Relaxed point defects in SnTi2O6 (P42/mnm)

Each is one defect in a periodic cell, named by the atoms that it adds and removes. Nearby atoms may have rearranged, and its site needn't be the most stable one. Unless it was free, the lattice is the bulk crystal's, which may come from another functional.

Ti in place of one O atom (O59Sn10Ti21, charge +3, atomic moments summing to 0.9 μB), loosely relaxed in r2SCAN:
90
Lattice="0 4.6534 9.1141 9.3069 4.6534 0 -4.6534 9.3069 0" pbc="T T T"
Sn 0.033 0.047 0.022
O 1.547 1.444 0.03
O -1.465 3.225 0.023
Sn 0.044 4.603 0.016
O 1.507 6.043 0.024
O 6.146 6.107 0.002
O -1.472 7.862 0.01
Sn 4.629 9.375 0.002
O 6.104 10.772 0.011
O 3.204 12.547 0.028
Ti 2.685 2.406 1.385
O 5.59 3.715 1.541
O -0.896 5.593 1.538
Ti -2.322 6.986 1.451
Ti 2.438 7.001 1.474
Ti 6.805 7.072 1.464
Ti 2.21 11.578 1.468
O 3.766 5.616 1.564
O 0.943 8.34 1.562
O -3.704 8.423 1.619
O 5.537 8.402 1.564
O -0.909 10.212 1.604
O 3.713 10.281 1.592
O 0.917 3.514 1.656
O 8.543 5.742 1.686
O 3.345 3.292 2.91
O 6.086 6.036 2.945
Ti 0.103 2.384 2.967
O 1.439 6.071 2.997
O -1.361 7.861 2.992
O 3.271 7.942 2.961
O 7.779 8.033 3.024
O 1.399 10.66 2.969
O 6.052 10.718 2.984
O 3.143 12.549 3.005
Ti 4.689 4.64 3.067
Ti 0.103 9.15 3.085
Ti 4.606 9.408 3.079
Ti 4.544 13.657 3.078
Ti -0.082 5.065 3.154
O 0.684 3.756 4.44
O 3.904 15.052 4.394
O 3.845 5.553 4.543
Sn -2.277 11.424 4.47
Sn 2.43 6.999 4.568
Sn 6.839 6.956 4.601
O 0.926 8.368 4.589
O 5.476 8.448 4.561
O -0.751 10.114 4.568
O 3.769 10.223 4.569
Sn 2.247 11.582 4.592
Sn 6.93 11.675 4.578
O 0.863 13.061 4.558
O 5.511 13.116 4.582
O -0.867 5.672 4.679
O -1.452 12.522 6.028
Ti 0.034 4.547 6.089
O 1.452 5.979 6.09
O 7.885 7.923 6.116
Ti 0.005 9.297 6.118
Ti 4.65 9.304 6.091
O 3.218 12.607 6.102
Ti -0.022 13.928 6.089
O 3.282 7.918 6.176
O -1.43 7.961 6.158
O -3.258 10.657 6.218
O 1.414 10.65 6.184
O 6.055 10.719 6.159
Ti 4.641 13.933 6.178
O 1.39 15.317 6.181
Ti 2.264 6.88 7.542
O 5.617 8.405 7.524
O 3.749 10.284 7.535
Ti -2.297 11.612 7.523
O 0.896 12.964 7.523
O 5.535 13.025 7.549
O -0.939 14.83 7.529
O 3.706 14.932 7.532
O 0.928 8.297 7.561
O -0.885 10.241 7.561
O 8.415 10.259 7.551
Ti 2.323 11.609 7.604
Ti 7.056 11.62 7.574
O -3.726 13.031 7.555
Ti 2.352 16.353 7.614
O 3.288 7.881 9.019
Sn 4.697 9.358 9.093
O 3.191 12.552 9.102
Sn 0.006 13.912 9.106
O 1.434 15.397 9.089

Ti in place of one O atom (O59Sn10Ti21, charge +5, atomic moments summing to 0.7 μB), loosely relaxed in r2SCAN:
90
Lattice="0 4.6534 9.1141 9.3069 4.6534 0 -4.6534 9.3069 0" pbc="T T T"
O 1.531 1.454 0.035
O -1.456 3.194 0.043
Sn 0.046 4.597 0.003
O 1.507 6.049 0.027
O -1.478 7.856 0.013
Sn -4.596 9.324 0.017
O 6.114 10.759 0.022
O 3.19 12.563 0.049
Ti 2.654 2.397 1.346
Ti 6.721 7.085 1.432
O -0.873 5.591 1.541
Ti -2.308 6.978 1.477
Ti 2.448 7.036 1.454
Ti 2.165 11.544 1.471
O 5.537 3.691 1.561
O 3.77 5.618 1.574
O -3.705 8.394 1.625
O 0.94 8.35 1.567
O 5.517 8.411 1.555
O -0.933 10.215 1.596
O 3.696 10.291 1.59
O 0.874 3.524 1.697
O 8.662 5.713 1.736
Ti -0.011 2.371 2.929
O 3.254 3.255 2.956
O 6.114 6.034 2.951
O 1.485 6.092 3
O -1.348 7.825 2.993
O 3.271 7.964 2.953
O 7.808 8.05 3.004
O 1.371 10.66 2.98
O 6.038 10.722 2.98
O 3.113 12.513 3.013
Ti 4.671 4.657 3.068
Ti 0.002 5.104 3.11
Ti 0.068 9.172 3.073
Ti 4.573 9.435 3.097
Ti 4.53 13.529 3.089
O 3.986 15.052 4.312
O 0.742 3.658 4.395
O 3.85 5.568 4.539
O -0.849 10.118 4.544
O -0.835 5.611 4.642
Sn 2.45 7.037 4.57
Sn 6.825 6.97 4.607
O 0.91 8.394 4.583
O 5.472 8.463 4.553
O 3.748 10.23 4.582
Sn -2.205 11.614 4.585
Sn 2.208 11.577 4.614
Sn 6.954 11.628 4.578
O 0.828 13.056 4.55
O 5.527 13.083 4.575
Ti 0.041 4.539 6.108
O 1.457 5.968 6.067
O -1.416 7.927 6.146
O 7.898 7.914 6.088
Ti -0.002 9.282 6.089
Ti 4.661 9.321 6.104
O -3.232 10.696 6.136
O -1.413 12.581 6.146
O 3.224 12.622 6.09
Ti 0.019 13.97 6.11
O 3.275 7.93 6.189
O 1.374 10.656 6.2
O 6.069 10.708 6.168
Ti 4.673 13.917 6.177
O 1.417 15.314 6.179
Ti 2.267 6.88 7.515
O 0.905 8.293 7.542
O 5.618 8.399 7.523
O 8.433 10.236 7.542
O 3.749 10.293 7.532
O -3.735 13.007 7.545
O 0.919 12.986 7.53
O 5.565 13.053 7.546
O -0.927 14.868 7.543
O 3.74 14.96 7.509
O -0.917 10.213 7.562
Ti -2.287 11.565 7.58
Ti 2.317 11.611 7.605
Ti 7.086 11.619 7.571
Ti 2.374 16.374 7.634
O 3.254 7.904 9.017
Sn 4.686 9.351 9.093
O 6.149 10.742 9.108
O 3.202 12.558 9.09
Sn -0.002 13.908 9.105
Sn 4.609 14.052 9.112
O 1.439 15.393 9.073

Sn in place of one O atom (O59Sn11Ti20, charge +2), loosely relaxed in r2SCAN:
90
Lattice="0 4.6534 9.1141 9.3069 4.6534 0 -4.6534 9.3069 0" pbc="T T T"
O -1.427 3.179 0.001
Sn 4.677 4.654 0.006
O -1.564 8.013 0
Sn 4.596 9.377 0.003
O 1.451 10.694 0.008
O 3.101 12.401 0.008
O 0.95 3.663 1.544
O -0.9 5.586 1.532
Ti 2.359 6.96 1.475
O 5.543 8.408 1.541
Ti 2.467 2.512 1.647
O 5.598 3.734 1.597
O 3.76 5.592 1.559
Ti -2.345 6.849 1.569
Ti 6.95 7.205 1.621
O 0.957 8.328 1.598
O -3.652 8.394 1.643
O -0.88 10.243 1.561
O 3.711 10.237 1.611
Ti 2.284 11.585 1.558
O 8.256 5.713 1.92
O 1.43 6.014 2.931
O -3.191 10.712 2.94
O 5.977 6.179 3.025
O -1.362 7.891 2.955
O 3.28 7.891 2.983
O 7.864 8.035 3.022
Ti -0.034 9.294 3.01
O 1.385 10.683 3.004
O 6.051 10.688 2.979
O 3.283 12.543 2.967
Ti 4.684 13.95 3.013
O 3.326 3.292 3.05
Ti 0.036 4.7 3.092
Ti 4.76 4.746 3.077
Ti 4.557 9.302 3.1
O 0.891 3.765 4.514
O -0.826 5.59 4.504
Sn 2.307 6.943 4.516
Sn -2.295 7.007 4.534
O -0.854 10.186 4.548
Sn 2.332 11.651 4.547
O 0.928 13.126 4.549
O 3.763 5.512 4.56
Sn 7 7.012 4.603
O 0.888 8.413 4.565
O 5.569 8.49 4.574
O 3.764 10.188 4.557
Sn -2.339 11.608 4.57
O 5.55 13.095 4.579
O 3.777 14.867 4.601
O 3.323 7.942 6.039
Ti 0.077 9.346 6.007
Ti 4.592 13.941 5.996
Ti 0.027 4.64 6.093
O -1.437 8.047 6.102
Ti 4.775 9.386 6.075
O 1.424 10.691 6.129
O 5.988 10.818 6.101
O -1.354 12.512 6.124
O 3.279 12.548 6.133
Ti -0.046 13.936 6.067
O 1.362 15.357 6.13
O 1.464 6.061 6.16
O 7.935 7.907 6.174
O -3.253 10.673 6.152
O 8.269 10.379 7.187
Ti 2.482 7.151 7.444
O 0.956 8.33 7.532
O 5.591 8.388 7.527
Ti -2.318 11.51 7.545
Ti 6.96 11.871 7.506
O 0.944 12.978 7.505
O -3.633 13.056 7.455
O -0.899 14.88 7.546
O 3.703 14.888 7.518
O -0.888 10.246 7.567
O 3.747 10.238 7.557
Ti 2.361 11.625 7.604
O 5.54 13.057 7.587
Ti 2.296 16.193 7.585
O 3.178 7.824 9.104
Sn 0.053 9.28 9.106
Sn 8.232 9.667 9.108
O 6.319 10.612 9.112
O 1.494 10.733 9.106
O 3.194 12.531 9.104
Sn 0.101 13.894 9.108
Sn -3.063 14.236 9.113
O 6.12 15.412 9.11

Sn in place of one O atom (O59Sn11Ti20, charge +4), loosely relaxed in r2SCAN:
90
Lattice="0 4.6534 9.1141 9.3069 4.6534 0 -4.6534 9.3069 0" pbc="T T T"
Sn 0.015 0.031 0.02
O -1.424 3.185 0.031
Sn 0.051 4.616 0.007
O 1.484 6.082 0.007
O -1.474 7.836 0.011
O 6.097 10.758 0.022
O 3.192 12.517 0.03
O 1.509 1.487 0.06
Ti 2.7 2.432 1.354
Ti 2.416 6.989 1.447
Ti 6.83 7.062 1.439
Ti 2.174 11.496 1.447
Ti -2.32 6.966 1.49
O 0.966 3.695 1.637
O 5.547 3.678 1.551
O -0.917 5.585 1.559
O 3.736 5.569 1.566
O -3.714 8.391 1.602
O 0.943 8.351 1.562
O 5.589 8.403 1.571
O -0.919 10.219 1.574
O 3.688 10.235 1.566
O 8.451 5.59 1.668
Sn 0.342 2.124 2.903
O 6.058 6.046 2.95
O 3.294 3.238 2.969
O 1.437 6.114 2.994
O -1.372 7.849 2.987
O 3.289 7.924 2.95
O 7.971 7.901 2.996
O 1.358 10.639 2.969
O 6.005 10.747 2.971
O 3.118 12.419 3.001
Ti 4.715 4.677 3.053
Ti 0.005 5.013 3.083
Ti 0.051 9.167 3.062
Ti 4.586 9.374 3.077
Ti 4.515 13.452 3.081
O 3.831 14.865 4.415
O 0.88 3.756 4.479
O 3.813 5.522 4.543
O 5.528 8.463 4.53
O -0.843 10.128 4.544
O -0.863 5.559 4.602
Sn 2.425 7.012 4.561
Sn 6.907 6.973 4.561
O 0.908 8.399 4.576
O 3.743 10.178 4.571
Sn 2.204 11.538 4.607
Sn 6.963 11.606 4.57
Sn -2.108 11.679 4.631
O 0.84 13.048 4.556
O 5.532 13.054 4.568
Ti 0.06 4.555 6.098
O 1.439 6.001 6.087
O -1.402 7.909 6.129
O 7.942 7.891 6.093
Ti -0.001 9.257 6.093
Ti 4.655 9.289 6.085
O -3.24 10.728 6.099
O 3.232 12.576 6.093
Ti 0.053 14.014 6.1
Ti 4.649 13.96 6.121
O 1.412 15.351 6.14
O 3.291 7.907 6.166
O 1.365 10.652 6.209
O 6.067 10.702 6.163
O -1.357 12.586 6.232
Ti 2.267 6.88 7.543
O 0.92 8.309 7.531
O 5.641 8.394 7.513
O 8.417 10.242 7.532
O 3.756 10.267 7.515
O 0.964 13.017 7.524
O 5.586 13.057 7.521
O -0.931 14.87 7.542
O 3.74 14.919 7.507
O -0.945 10.193 7.56
Ti -2.306 11.556 7.607
Ti 2.348 11.639 7.59
Ti 7.043 11.625 7.557
O -3.728 13.027 7.558
Ti 2.387 16.372 7.613
O 3.29 7.893 8.984
Sn 4.708 9.354 9.082
O 6.142 10.764 9.107
O 3.235 12.514 9.103
Sn -0.007 13.888 9.093
Sn 4.638 13.998 9.109
O 1.43 15.377 9.05

Sn in place of one O atom (O59Sn11Ti20, charge +6), loosely relaxed in r2SCAN:
90
Lattice="0 4.6534 9.1141 9.3069 4.6534 0 -4.6534 9.3069 0" pbc="T T T"
O 3.097 3.179 0.004
O -1.475 3.3 0.002
Sn 0.106 4.593 0.008
Sn 8.568 4.774 0.017
O 6.268 6.027 0.003
O -1.291 7.762 0.006
Sn -2.442 9.372 0.011
O 6.08 10.791 0.008
O 3.047 12.398 0.001
O -3.783 8.695 1.338
O -1.111 10.175 1.37
O 3.747 5.565 1.548
Ti 2.393 6.92 1.476
Ti 6.934 7.182 1.526
O 5.535 8.429 1.528
O 0.948 3.645 1.596
O 5.534 3.716 1.599
O -0.892 5.519 1.568
Ti -2.268 6.687 1.581
O 3.664 10.242 1.616
Ti 2.252 11.613 1.586
Ti 2.519 2.609 1.748
O 8.365 5.798 1.678
O 0.963 8.33 1.693
O 1.408 5.977 2.91
O -1.472 7.935 2.899
O 3.267 12.609 2.919
Ti 4.778 4.809 3.049
O 6.047 6.149 3.008
O 3.288 7.861 2.96
O 7.89 8.006 3.006
O 1.285 10.708 2.971
O 6.033 10.724 2.982
O -3.189 10.76 2.982
O 3.336 3.313 3.139
Ti 0.04 4.62 3.132
Ti -0.053 9.239 3.057
Ti 4.545 9.291 3.053
Ti 4.674 14.07 3.07
Sn 2.297 6.915 4.473
Sn -2.33 7.045 4.547
O 0.824 8.369 4.496
O 5.575 8.509 4.549
O 3.771 10.203 4.521
Sn 2.326 11.634 4.515
O 5.522 13.149 4.525
O 3.776 14.897 4.549
O 0.88 3.797 4.619
O 3.777 5.517 4.552
O -0.829 5.608 4.583
Sn 7.008 7.06 4.601
O -0.886 10.17 4.572
Sn -2.356 11.615 4.641
O 0.894 13.101 4.565
O 3.309 7.986 5.959
Ti 0.032 9.285 5.994
Ti 4.8 9.413 6.015
Ti -0.017 13.873 5.993
Ti 0.004 4.765 6.09
O -1.432 7.994 6.128
O 1.417 10.647 6.102
O 6.035 10.801 6.127
O 3.283 12.524 6.097
Ti 4.554 13.914 6.051
O 1.305 15.382 6.121
O 1.478 6.096 6.158
O 7.944 7.979 6.213
O -3.296 10.702 6.201
O -1.45 12.564 6.222
Ti 2.523 7.263 7.363
O 0.972 12.979 7.385
O -0.934 5.795 7.46
O 0.957 8.307 7.527
O 5.527 8.365 7.493
O 3.732 10.215 7.55
O 3.653 14.888 7.485
Ti 2.246 16.226 7.537
O -0.878 10.174 7.551
Ti -2.249 11.354 7.574
Ti 2.378 11.524 7.559
Ti 6.928 11.827 7.602
O 5.516 13.073 7.571
O -3.781 13.342 7.804
O -1.109 14.827 7.771
Sn 4.715 9.305 9.1
O 1.454 10.753 9.092
O 3.114 12.551 9.091
Sn 0.396 13.763 9.09
Sn 4.539 14.035 9.109
O 1.442 15.399 9.108

Sn in place of one O atom (O59Sn11Ti20, charge +5, atomic moments summing to 0.7 μB), loosely relaxed in r2SCAN:
90
Lattice="0 4.6534 9.1141 9.3069 4.6534 0 -4.6534 9.3069 0" pbc="T T T"
O -1.429 3.175 0.033
O 1.49 6.068 0.007
O -1.469 7.829 0.015
Sn -4.617 9.332 0.015
O 6.101 10.751 0.034
O 3.19 12.535 0.042
O 1.52 1.477 0.056
Ti 2.694 2.408 1.323
Ti 2.422 7.005 1.443
Ti 6.788 7.081 1.433
Ti 2.161 11.502 1.448
O -0.894 5.581 1.541
Ti -2.307 6.972 1.496
O 0.952 3.646 1.645
O 5.525 3.666 1.555
O 3.734 5.56 1.571
O 0.949 8.345 1.564
O -3.695 8.396 1.605
O 5.559 8.405 1.558
O -0.925 10.2 1.572
O 3.684 10.249 1.57
O 8.506 5.603 1.693
O 3.288 7.925 2.946
Sn 0.251 2.213 2.961
O 3.25 3.196 2.967
Ti 4.701 4.683 3.047
O 6.065 6.031 2.951
O 1.454 6.102 2.991
O -1.353 7.824 2.989
O 7.882 7.956 2.991
O 1.357 10.641 2.972
O 6.011 10.736 2.972
O 3.102 12.438 3.003
Ti 0.004 5.047 3.071
Ti 0.055 9.176 3.062
Ti 4.566 9.394 3.082
Ti 4.521 13.44 3.069
O 0.878 3.663 4.43
O 3.887 14.923 4.37
O 3.811 5.516 4.541
O 5.496 8.47 4.537
O -0.855 10.12 4.54
O -0.84 5.552 4.61
Sn 2.435 7.015 4.558
Sn 6.864 6.996 4.567
O 0.91 8.392 4.573
O 3.733 10.194 4.573
Sn 2.194 11.546 4.616
Sn 6.965 11.597 4.571
O 0.806 13.026 4.556
O 5.541 13.064 4.558
Sn -2.029 11.731 4.699
Ti 0.036 4.554 6.13
O 1.449 5.97 6.069
O -1.398 7.897 6.128
O 7.931 7.899 6.078
Ti 0.014 9.242 6.092
Ti 4.652 9.304 6.089
O -3.208 10.733 6.072
O 3.244 12.601 6.078
Ti 4.675 13.945 6.133
Ti 0.07 14.016 6.11
O 1.43 15.343 6.14
O 3.283 7.906 6.17
O 1.362 10.652 6.21
O 6.065 10.701 6.163
O -1.339 12.617 6.299
Ti 2.283 6.865 7.512
O 0.921 8.294 7.527
O 5.637 8.392 7.509
O 8.425 10.23 7.529
O 3.755 10.273 7.519
O 0.984 13.024 7.529
O 5.596 13.065 7.522
O 3.759 14.941 7.496
O -0.947 10.18 7.554
Ti -2.314 11.53 7.621
Ti 2.34 11.627 7.588
Ti 7.049 11.63 7.559
O -3.736 13.004 7.559
O -0.911 14.886 7.552
Ti 2.391 16.377 7.619
O 3.285 7.892 8.98
O 1.441 15.376 9.045
Sn 0.049 9.255 9.101
Sn 4.706 9.349 9.081
O 6.146 10.752 9.104
O 3.236 12.515 9.095
Sn 0 13.88 9.093
Sn 4.622 14.014 9.102
